Relaxed crystal structures

BaPd3Tl2 (P6mm), relaxed in r2SCAN:
{"group": "P6mm", "cell": {"a": 5.953, "c": 4.464}, "sites": [["Ba", "1a", 0, 0, 0], ["Pd", "3c", 0.5, 0, 0.2877], ["Tl", "2b", "1/3", "2/3", 0.7776]]}

BaPd (P63/mmc), relaxed in r2SCAN:
{"group": "P6_3/mmc", "cell": {"a": 5.1, "c": 5.528}, "sites": [["Pd", "2a", 0, 0, 0], ["Ba", "2c", "1/3", "2/3", 0.25]]}

Ba2Pd (R-3m), relaxed in r2SCAN:
{"group": "R-3m", "cell": {"a": 4.62, "c": 22.562}, "sites": [["Pd", "3a", 0, 0, 0], ["Ba", "6c", 0, 0, 0.2573]]}

Ba2Pd (P-3m1), relaxed in r2SCAN:
{"group": "P-3m1", "cell": {"a": 4.603, "c": 7.629}, "sites": [["Pd", "1a", 0, 0, 0], ["Ba", "2d", "1/3", "2/3", 0.2261]]}

Ba3Pd2 (R-3m), relaxed in r2SCAN:
{"group": "R-3m", "cell": {"a": 4.59, "c": 34.292}, "sites": [["Ba", "3a", 0, 0, 0], ["Pd", "6c", 0, 0, 0.3892], ["Ba", "6c", 0, 0, 0.2294]]}

Ba3Pd (P-3m1), relaxed in r2SCAN:
{"group": "P-3m1", "cell": {"a": 4.608, "c": 11.214}, "sites": [["Pd", "1a", 0, 0, 0], ["Ba", "2d", "1/3", "2/3", 0.1537], ["Ba", "1b", 0, 0, 0.5]]}

Ba3Pd2 (R3m), relaxed in r2SCAN:
{"group": "R3m", "cell": {"a": 4.645, "c": 33.198}, "sites": [["Pd", "3a", 0, 0, 0.0503], ["Pd", "3a", 0, 0, 0.9457], ["Ba", "3a", 0, 0, 0.6645], ["Ba", "3a", 0, 0, 0.4349], ["Ba", "3a", 0, 0, 0.2275]]}
